Relaxed structures: C2/m BiS2(10-1) on P4mm BaTiO3(100)

1 cell of BiS2(10-1) on 3 of BaTiO3(100), with [010] along [010]; the film is strained by −1.2% and −4.8% in the plane and +2.5% along its normal. The learned potential PET-MAD placed the film on the substrate, for up to three pairs of terminations. DFT then relaxed up to 6 Å on each side of the interface, with the rest of the substrate held and the rest of the film rigid, and the same atoms of each slab alone.

The interface (15 Ba, 16 Bi, 45 O, 32 S and 15 Ti atoms), relaxed in r2SCAN+rVV10:
123
Lattice="3.9762 0 0 0 12.1137 0 0 0 56" pbc="T T F"
O 1.981 1.968 6.931
O 1.981 6.006 6.931
O 1.981 10.044 6.931
Ba 0.01 0.02 6.977
Ba 0.01 4.058 6.977
Ba 0.01 8.096 6.977
O 3.968 1.98 8.842
Ti 2.004 2.074 8.824
O 1.986 3.969 8.834
O 3.968 6.018 8.842
Ti 2.004 6.112 8.824
O 1.986 8.007 8.834
O 3.968 10.056 8.842
Ti 2.004 10.15 8.824
O 1.986 12.045 8.834
Ba 0.004 0.014 10.882
O 1.986 1.972 10.872
Ba 0.004 4.052 10.882
O 1.986 6.01 10.872
Ba 0.004 8.089 10.882
O 1.986 10.048 10.872
O 0 1.974 12.842
Ti 1.988 2.087 12.842
O 1.988 3.953 12.842
O 0 6.012 12.842
Ti 1.988 6.125 12.842
O 1.988 7.991 12.842
O 0 10.05 12.842
Ti 1.988 10.163 12.842
O 1.988 12.029 12.842
Ba 0 0.013 14.83
O 1.988 1.974 14.83
Ba 0 4.051 14.83
O 1.988 6.012 14.83
Ba 0 8.088 14.83
O 1.988 10.05 14.83
O 0 1.974 16.818
Ti 1.988 2.087 16.818
O 1.988 3.953 16.818
O 0 6.012 16.818
Ti 1.988 6.125 16.818
O 1.988 7.991 16.818
O 0 10.05 16.818
Ti 1.988 10.163 16.818
O 1.988 12.029 16.818
Ba 0 0.013 18.806
O 1.988 1.974 18.806
Ba 0 4.051 18.806
O 1.988 6.012 18.806
Ba 0 8.088 18.806
O 1.988 10.05 18.806
O 0.034 1.963 20.779
Ti 1.943 2.09 20.756
O 1.999 3.931 20.78
O 0.02 6.024 20.781
Ti 1.942 6.158 20.796
O 2.001 8.001 20.807
O 0.039 10.043 20.81
Ti 1.934 10.155 20.805
O 2.007 12.012 20.798
Ba 0.014 0.019 22.789
O 2.006 1.966 22.768
Ba 3.967 4.03 22.759
O 1.955 6.031 22.761
O 1.988 10.029 22.821
Ba 0.007 8.091 22.891
O 1.993 3.937 24.627
Ti 1.876 2.095 24.656
Ti 2.106 5.908 24.71
O 3.883 5.983 24.669
O 2.045 12.112 24.695
O 0.089 1.977 24.75
O 3.94 10.03 24.801
Ti 2.107 10.344 24.769
O 1.92 7.831 25.092
Bi 0.457 7.915 26.834
S 1.412 5.322 27.085
S 1.959 10.292 27.24
S 1.958 1.695 27.97
S 2.287 6.734 28.37
Bi 0.015 11.622 28.621
S 1.934 2.692 29.797
S 3.905 9.064 29.822
Bi 3.902 4.708 30.293
S 1.918 11.742 30.796
S 1.921 6.236 31.482
Bi 1.905 9.226 31.692
Bi 3.901 0.706 32.466
S 3.902 3.742 32.8
S 3.904 10.399 33.427
Bi 1.914 5.27 33.911
S 3.898 7.329 34.041
S 1.914 0.696 34.524
S 1.918 2.496 35.51
S 3.905 7.985 36.003
Bi 1.916 10.038 36.126
S 3.904 4.913 36.611
S 3.903 11.565 37.239
Bi 3.907 2.494 37.573
Bi 1.913 5.977 38.27
S 1.914 9.013 38.604
S 1.916 3.557 39.231
Bi 3.903 10.541 39.715
S 1.91 0.487 39.845
S 3.902 5.967 40.328
S 3.906 7.768 41.314
S 1.917 1.143 41.807
Bi 3.904 3.195 41.93
S 1.916 10.185 42.415
S 1.915 4.723 43.042
Bi 1.919 7.765 43.377
Bi 3.897 11.325 43.976
S 3.902 2.205 44.402
S 3.901 8.875 44.98
Bi 1.915 3.795 45.562
S 3.901 5.807 45.819
S 1.913 11.352 45.98
S 1.923 0.978 47.083
Bi 1.923 8.848 47.568
S 3.903 6.575 47.737
S 3.9 9.969 48.927
Bi 3.916 1.305 49.029
S 1.929 3.096 49.08

The strained slab of C2/m BiS2(10-1) alone (16 Bi and 32 S atoms), relaxed in r2SCAN+rVV10:
48
Lattice="3.9762 0 0 0 12.1137 0 0 0 38.4" pbc="T T F"
S 1.976 6.468 7.623
S 1.823 10.274 8.688
Bi 0.13 8.069 8.867
S 1.901 6.284 9.739
S 1.87 1.747 9.85
Bi 0.222 11.594 10.283
S 3.87 9.017 11.56
S 1.874 2.578 11.744
Bi 3.914 4.596 11.96
S 1.87 11.645 12.515
S 1.883 6.179 13.077
Bi 1.853 9.147 13.423
Bi 3.867 0.666 14.13
S 3.868 3.703 14.464
S 3.87 10.36 15.091
Bi 1.881 5.23 15.575
S 3.865 7.29 15.706
S 1.88 0.656 16.188
S 1.884 2.457 17.174
S 3.872 7.945 17.668
Bi 1.882 9.998 17.79
S 3.87 4.874 18.275
S 3.87 11.526 18.903
Bi 3.873 2.454 19.237
Bi 1.879 5.937 19.934
S 1.88 8.974 20.268
S 1.882 3.517 20.895
Bi 3.869 10.501 21.379
S 1.877 0.447 21.509
S 3.868 5.927 21.992
S 3.872 7.728 22.978
S 1.883 1.103 23.471
Bi 3.87 3.156 23.594
S 1.882 10.145 24.079
S 1.882 4.683 24.707
Bi 1.885 7.725 25.041
Bi 3.863 11.286 25.64
S 3.868 2.166 26.066
S 3.867 8.835 26.644
Bi 1.881 3.756 27.226
S 3.867 5.767 27.483
S 1.879 11.313 27.644
S 1.889 0.938 28.747
Bi 1.889 8.809 29.232
S 3.869 6.535 29.401
S 3.866 9.929 30.591
Bi 3.882 1.266 30.692
S 1.896 3.057 30.744

The interface (15 Ba, 16 Bi, 45 O, 32 S and 15 Ti atoms), relaxed in r2SCAN+rVV10:
123
Lattice="3.9762 0 0 0 12.1137 0 0 0 56" pbc="T T F"
O 0.096 1.929 6.67
O 2.035 3.887 6.692
O 0.096 5.967 6.67
O 2.035 7.925 6.692
O 0.096 10.005 6.67
O 2.035 11.963 6.692
Ti 1.912 2.096 6.803
Ti 1.912 6.134 6.803
Ti 1.912 10.172 6.803
Ba 3.957 0.009 8.603
Ba 3.957 4.047 8.603
Ba 3.957 8.085 8.603
O 2.011 1.966 8.683
O 2.011 6.004 8.683
O 2.011 10.042 8.683
O 0.048 1.962 10.67
Ti 1.919 2.101 10.688
O 2.007 3.935 10.673
O 0.048 6 10.67
Ti 1.919 6.139 10.688
O 2.007 7.973 10.673
O 0.048 10.038 10.67
Ti 1.919 10.177 10.688
O 2.007 12.011 10.673
Ba 0 0.013 12.656
O 1.988 1.974 12.656
Ba 0 4.051 12.656
O 1.988 6.012 12.656
Ba 0 8.088 12.656
O 1.988 10.05 12.656
O 0 1.974 14.644
Ti 1.988 2.087 14.644
O 1.988 3.953 14.644
O 0 6.012 14.644
Ti 1.988 6.125 14.644
O 1.988 7.991 14.644
O 0 10.05 14.644
Ti 1.988 10.163 14.644
O 1.988 12.029 14.644
Ba 0 0.013 16.632
O 1.988 1.974 16.632
Ba 0 4.051 16.632
O 1.988 6.012 16.632
Ba 0 8.088 16.632
O 1.988 10.05 16.632
O 0 1.974 18.62
Ti 1.988 2.087 18.62
O 1.988 3.953 18.62
O 0 6.012 18.62
Ti 1.988 6.125 18.62
O 1.988 7.991 18.62
O 0 10.05 18.62
Ti 1.988 10.163 18.62
O 1.988 12.029 18.62
Ba 3.973 4.086 20.605
O 2.005 5.981 20.555
Ba 3.973 8.113 20.58
O 1.995 10.083 20.573
Ba 3.967 12.059 20.625
O 1.995 1.958 20.679
O 0.035 6.044 22.538
Ti 1.935 2.02 22.564
O 2.005 3.889 22.645
Ti 1.972 6.185 22.599
O 2 8.046 22.563
O 0.025 10.073 22.62
Ti 1.939 10.127 22.691
O 2 12.08 22.712
O 0.052 1.944 22.758
O 2.052 6.046 24.413
Ba 3.963 4.171 24.476
O 2.008 9.969 24.514
Ba 0.004 8.057 24.639
Ba 3.895 12 24.696
O 2.093 2.023 24.941
Bi 1.641 2.307 27.06
S 0.621 5.895 27.191
S 1.446 12.039 27.583
S 0.667 8.885 28.482
Bi 2.696 6.788 28.747
S 3.423 2.401 29.121
S 2.768 4.079 30.11
S 0.726 9.74 30.369
Bi 2.671 11.783 30.473
S 0.778 6.596 31.161
S 0.769 1.195 31.724
Bi 0.716 4.149 32.188
Bi 2.751 7.763 32.748
S 2.752 10.799 33.082
S 2.754 5.342 33.709
Bi 0.764 0.213 34.193
S 2.748 2.272 34.323
S 0.763 7.753 34.806
S 0.768 9.553 35.792
S 2.755 2.928 36.285
Bi 0.765 4.981 36.408
S 2.754 11.97 36.893
S 2.753 6.508 37.52
Bi 2.757 9.551 37.855
Bi 0.763 0.92 38.552
S 0.763 3.957 38.886
S 0.766 10.614 39.513
Bi 2.752 5.484 39.997
S 0.76 7.544 40.127
S 2.752 0.91 40.61
S 2.756 2.711 41.596
S 0.767 8.2 42.089
Bi 2.754 10.252 42.212
S 0.766 5.128 42.697
S 0.765 11.78 43.324
Bi 0.769 2.708 43.659
Bi 2.747 6.269 44.258
S 2.752 9.262 44.684
S 2.751 3.818 45.262
Bi 0.765 10.852 45.844
S 2.751 0.75 46.101
S 0.763 6.295 46.262
S 0.772 8.035 47.365
Bi 0.772 3.792 47.85
S 2.753 1.518 48.019
S 2.75 4.912 49.209
Bi 2.766 8.362 49.31
S 0.779 10.153 49.362
